Relaxed structures: P-3m1 Pr2O3(0001) on Fm-3m TbN(100)

7 cells of Pr2O3(0001) on 8 of TbN(100), with [1-100] along [011]; the film is strained by +3.4% and +2.3% in the plane and −4.0% along its normal. The learned potential PET-MAD placed the film on the substrate, for up to three pairs of terminations. DFT then relaxed up to 6 Å on each side of the interface, with the rest of the substrate held and the rest of the film rigid, and the same atoms of each slab alone.

The interface (72 N, 63 O, 42 Pr and 72 Tb atoms), relaxed in r2SCAN+rVV10:
249
Lattice="-6.9516 0 0 -3.4758 -13.9032 0 0 0 51.2" pbc="T T F"
Tb -6.952 -10.429 6.637
Tb -3.476 -10.429 6.637
Tb -6.952 -6.954 6.637
Tb -3.476 -6.954 6.637
Tb -6.952 -3.478 6.637
Tb -3.476 -3.478 6.637
Tb -3.476 -0.002 6.637
Tb 0 -0.002 6.637
N -8.694 -12.169 6.671
N -5.219 -12.169 6.671
N -8.694 -8.693 6.671
N -5.219 -8.693 6.671
N -5.219 -5.217 6.671
N -1.743 -5.217 6.671
N -5.219 -1.741 6.671
N -1.743 -1.741 6.671
Tb -8.686 -12.165 9.01
Tb -5.21 -12.165 9.01
N -6.957 -10.429 8.993
N -3.481 -10.429 8.993
Tb -8.686 -8.689 9.01
Tb -5.21 -8.689 9.01
N -6.957 -6.953 8.993
N -3.481 -6.953 8.993
Tb -5.21 -5.213 9.01
Tb -1.734 -5.213 9.01
N -6.957 -3.477 8.993
N -3.481 -3.477 8.993
Tb -5.21 -1.737 9.01
Tb -1.734 -1.737 9.01
N -3.481 -0.001 8.993
N -0.005 -0.001 8.993
N -8.689 -12.165 11.453
N -5.214 -12.165 11.453
Tb -6.952 -10.427 11.453
Tb -3.476 -10.427 11.453
N -8.69 -8.69 11.453
N -5.214 -8.69 11.453
Tb -6.952 -6.952 11.453
Tb -3.476 -6.952 11.453
N -5.214 -5.214 11.453
N -1.738 -5.214 11.453
Tb -6.952 -3.476 11.453
Tb -3.476 -3.476 11.453
N -5.214 -1.738 11.453
N -1.738 -1.738 11.453
Tb -3.476 0 11.453
Tb 0 0 11.453
Tb -8.689 -12.165 13.911
Tb -5.214 -12.165 13.911
N -6.952 -10.427 13.911
N -3.476 -10.427 13.911
Tb -8.69 -8.69 13.911
Tb -5.214 -8.69 13.911
N -6.952 -6.952 13.911
N -3.476 -6.952 13.911
Tb -5.214 -5.214 13.911
Tb -1.738 -5.214 13.911
N -6.952 -3.476 13.911
N -3.476 -3.476 13.911
Tb -5.214 -1.738 13.911
Tb -1.738 -1.738 13.911
N -3.476 0 13.911
N 0 0 13.911
N -8.689 -12.165 16.369
N -5.214 -12.165 16.369
Tb -6.952 -10.427 16.369
Tb -3.476 -10.427 16.369
N -8.69 -8.69 16.369
N -5.214 -8.69 16.369
Tb -6.952 -6.952 16.369
Tb -3.476 -6.952 16.369
N -5.214 -5.214 16.369
N -1.738 -5.214 16.369
Tb -6.952 -3.476 16.369
Tb -3.476 -3.476 16.369
N -5.214 -1.738 16.369
N -1.738 -1.738 16.369
Tb -3.476 0 16.369
Tb 0 0 16.369
Tb -8.689 -12.165 18.826
Tb -5.214 -12.165 18.826
N -6.952 -10.427 18.826
N -3.476 -10.427 18.826
Tb -8.69 -8.69 18.826
Tb -5.214 -8.69 18.826
N -6.952 -6.952 18.826
N -3.476 -6.952 18.826
Tb -5.214 -5.214 18.826
Tb -1.738 -5.214 18.826
N -6.952 -3.476 18.826
N -3.476 -3.476 18.826
Tb -5.214 -1.738 18.826
Tb -1.738 -1.738 18.826
N -3.476 0 18.826
N 0 0 18.826
N -8.689 -12.165 21.284
N -5.214 -12.165 21.284
Tb -6.952 -10.427 21.284
Tb -3.476 -10.427 21.284
N -8.69 -8.69 21.284
N -5.214 -8.69 21.284
Tb -6.952 -6.952 21.284
Tb -3.476 -6.952 21.284
N -5.214 -5.214 21.284
N -1.738 -5.214 21.284
Tb -6.952 -3.476 21.284
Tb -3.476 -3.476 21.284
N -5.214 -1.738 21.284
N -1.738 -1.738 21.284
Tb -3.476 0 21.284
Tb 0 0 21.284
N -6.933 -10.427 23.702
N -3.485 -10.425 23.739
Tb -8.701 -8.709 23.715
Tb -5.186 -8.701 23.712
N -3.509 -6.947 23.69
Tb -5.193 -5.195 23.727
Tb -1.766 -5.196 23.72
N -3.494 -3.464 23.747
N -6.961 -13.896 23.772
Tb -8.685 -12.17 23.759
Tb -5.206 -12.172 23.762
N -6.931 -6.955 23.757
N -6.955 -3.484 23.762
Tb -5.222 -1.732 23.773
Tb -1.738 -1.738 23.769
N -0.005 -0.024 23.758
Tb -6.972 -6.963 26.013
N -1.736 -5.311 26.037
N -8.648 -8.638 26.059
Tb -6.977 -13.812 26.213
N -5.17 -12.216 26.19
N -8.682 -12.066 26.189
Tb -3.436 -10.445 26.183
Tb -6.916 -10.342 26.17
N -5.184 -8.648 26.243
Tb -3.458 -6.935 26.167
N -5.2 -5.175 26.238
Tb -6.999 -3.615 26.2
Tb -3.499 -3.432 26.222
N -1.717 -1.834 26.25
N -5.19 -1.682 26.258
Tb -0.025 -0.084 26.253
O -6.638 -10.294 28.354
O -3.732 -6.812 28.413
O -7.176 -13.349 28.465
O -3.619 -10.611 28.481
O -7.256 -4.358 28.465
O -3.665 -3.165 28.512
O -0.21 -0.415 28.532
Pr -5.114 -12.378 28.924
Pr -4.969 -8.758 28.894
Pr -5.09 -4.991 28.937
Pr -8.492 -11.432 28.992
Pr -1.5 -2.382 28.997
Pr -4.992 -1.267 29.047
Pr -8.52 -6.466 29.186
O -6.268 -6.941 30.061
O -2.302 -8.455 30.552
O -6.031 -2.758 30.603
O -9.362 -12.79 30.737
O -2.445 -5.032 30.703
O -2.618 -1.123 30.653
O -5.902 -11.101 30.8
Pr -7.195 -8.903 31.991
Pr -7.137 -12.867 32.071
Pr -3.714 -10.921 32.07
Pr -3.53 -6.912 32.074
Pr -7.163 -4.821 32.077
Pr -3.655 -2.92 32.051
Pr -7.099 -0.907 32.066
O -4.828 -8.844 32.567
O -4.856 -4.951 32.574
O -4.802 -12.89 32.71
O -8.317 -10.83 32.657
O -8.212 -6.859 32.711
O -1.347 -2.909 32.683
O -4.827 -0.969 32.7
O -7.12 -12.851 34.438
O -3.644 -10.865 34.438
O -7.12 -8.879 34.438
O -3.644 -6.893 34.438
O -7.12 -4.907 34.438
O -3.644 -2.92 34.438
O -7.12 -0.934 34.438
Pr -4.812 -12.851 35.033
Pr -8.288 -10.864 35.033
Pr -4.812 -8.878 35.033
Pr -8.288 -6.892 35.033
Pr -4.812 -4.906 35.033
Pr -1.336 -2.92 35.033
Pr -4.812 -0.934 35.033
O -9.439 -12.854 36.451
O -5.964 -10.868 36.451
O -2.488 -8.882 36.451
O -5.964 -6.896 36.451
O -2.488 -4.909 36.451
O -5.964 -2.923 36.451
O -2.488 -0.937 36.451
Pr -7.114 -12.85 37.868
Pr -3.638 -10.863 37.868
Pr -7.114 -8.877 37.868
Pr -3.638 -6.891 37.868
Pr -7.114 -4.905 37.868
Pr -3.638 -2.919 37.868
Pr -7.114 -0.932 37.868
O -4.807 -12.85 38.464
O -8.283 -10.864 38.464
O -4.807 -8.878 38.464
O -8.283 -6.892 38.464
O -4.807 -4.906 38.464
O -1.331 -2.92 38.464
O -4.807 -0.933 38.464
O -7.11 -12.851 40.262
O -3.634 -10.865 40.262
O -7.11 -8.879 40.262
O -3.635 -6.892 40.262
O -7.11 -4.906 40.262
O -3.635 -2.92 40.262
O -7.11 -0.934 40.262
Pr -4.808 -12.853 40.896
Pr -8.283 -10.867 40.896
Pr -4.808 -8.88 40.896
Pr -8.283 -6.894 40.896
Pr -4.808 -4.908 40.896
Pr -1.332 -2.922 40.896
Pr -4.807 -0.936 40.896
O -9.417 -12.85 42.343
O -5.941 -10.864 42.343
O -2.466 -8.878 42.343
O -5.941 -6.891 42.343
O -2.466 -4.905 42.343
O -5.941 -2.919 42.343
O -2.466 -0.933 42.343
Pr -7.083 -12.853 43.844
Pr -3.607 -10.867 43.844
Pr -7.083 -8.881 43.844
Pr -3.607 -6.894 43.844
Pr -7.083 -4.908 43.844
Pr -3.607 -2.922 43.844
Pr -7.083 -0.936 43.844
O -4.772 -12.852 44.426
O -8.248 -10.866 44.426
O -4.772 -8.88 44.426
O -8.248 -6.894 44.426
O -4.772 -4.908 44.426
O -1.297 -2.921 44.426
O -4.772 -0.935 44.426

The strained slab of P-3m1 Pr2O3(0001) alone (63 O and 42 Pr atoms), relaxed in r2SCAN+rVV10:
105
Lattice="-6.9516 0 0 -3.4758 -13.9032 0 0 0 30.24" pbc="T T F"
O -3.726 -10.865 7.216
O -7.202 -8.901 7.209
O -7.138 -4.931 7.23
O -7.138 -0.932 7.225
O -3.756 -2.932 7.304
O -7.204 -12.877 7.933
Pr -4.759 -12.887 7.938
Pr -8.437 -10.782 7.938
Pr -4.964 -8.981 7.936
Pr -8.235 -6.88 7.937
O -3.729 -6.889 7.931
Pr -1.423 -2.93 7.873
Pr -4.95 -4.831 7.999
Pr -4.953 -1.03 7.997
O -6.029 -2.929 9.312
O -9.798 -12.844 9.382
O -5.872 -10.644 9.418
O -2.39 -9.117 9.417
O -6.323 -6.928 9.381
O -2.321 -4.699 9.414
O -2.319 -1.164 9.413
Pr -7.134 -12.853 10.762
Pr -3.68 -10.872 10.838
Pr -7.155 -8.894 10.838
Pr -3.657 -6.913 10.762
Pr -7.187 -4.92 10.836
Pr -3.567 -2.931 10.824
Pr -7.186 -0.943 10.836
O -4.812 -4.937 11.313
O -4.811 -0.926 11.315
O -4.902 -12.862 11.433
O -8.29 -10.938 11.417
O -4.812 -8.829 11.418
O -8.377 -6.902 11.434
O -1.324 -2.932 11.515
O -7.141 -12.863 13.208
O -3.665 -10.876 13.208
O -7.141 -8.89 13.208
O -3.665 -6.904 13.208
O -7.141 -4.918 13.208
O -3.665 -2.932 13.208
O -7.141 -0.945 13.208
Pr -4.832 -12.862 13.803
Pr -8.308 -10.876 13.803
Pr -4.832 -8.889 13.803
Pr -8.308 -6.903 13.803
Pr -4.832 -4.917 13.803
Pr -1.357 -2.931 13.803
Pr -4.832 -0.945 13.803
O -9.46 -12.865 15.221
O -5.984 -10.879 15.221
O -2.508 -8.893 15.221
O -5.984 -6.907 15.221
O -2.508 -4.921 15.221
O -5.984 -2.934 15.221
O -2.508 -0.948 15.221
Pr -7.134 -12.861 16.637
Pr -3.658 -10.875 16.637
Pr -7.134 -8.888 16.637
Pr -3.658 -6.902 16.637
Pr -7.134 -4.916 16.637
Pr -3.658 -2.93 16.637
Pr -7.134 -0.944 16.637
O -4.827 -12.861 17.233
O -8.303 -10.875 17.233
O -4.827 -8.889 17.233
O -8.303 -6.903 17.233
O -4.827 -4.917 17.233
O -1.352 -2.931 17.233
O -4.827 -0.945 17.233
O -7.131 -12.862 19.031
O -3.655 -10.876 19.031
O -7.131 -8.89 19.031
O -3.655 -6.904 19.031
O -7.131 -4.917 19.031
O -3.655 -2.931 19.031
O -7.131 -0.945 19.031
Pr -4.828 -12.864 19.665
Pr -8.304 -10.878 19.665
Pr -4.828 -8.892 19.665
Pr -8.304 -6.905 19.665
Pr -4.828 -4.919 19.665
Pr -1.352 -2.933 19.665
Pr -4.828 -0.947 19.665
O -9.438 -12.861 21.113
O -5.962 -10.875 21.113
O -2.486 -8.889 21.113
O -5.962 -6.903 21.113
O -2.486 -4.917 21.113
O -5.962 -2.93 21.113
O -2.486 -0.944 21.113
Pr -7.103 -12.864 22.613
Pr -3.627 -10.878 22.613
Pr -7.103 -8.892 22.613
Pr -3.627 -6.906 22.613
Pr -7.103 -4.92 22.613
Pr -3.627 -2.933 22.613
Pr -7.103 -0.947 22.613
O -4.793 -12.863 23.196
O -8.269 -10.877 23.196
O -4.793 -8.891 23.196
O -8.269 -6.905 23.196
O -4.793 -4.919 23.196
O -1.317 -2.933 23.196
O -4.793 -0.946 23.196
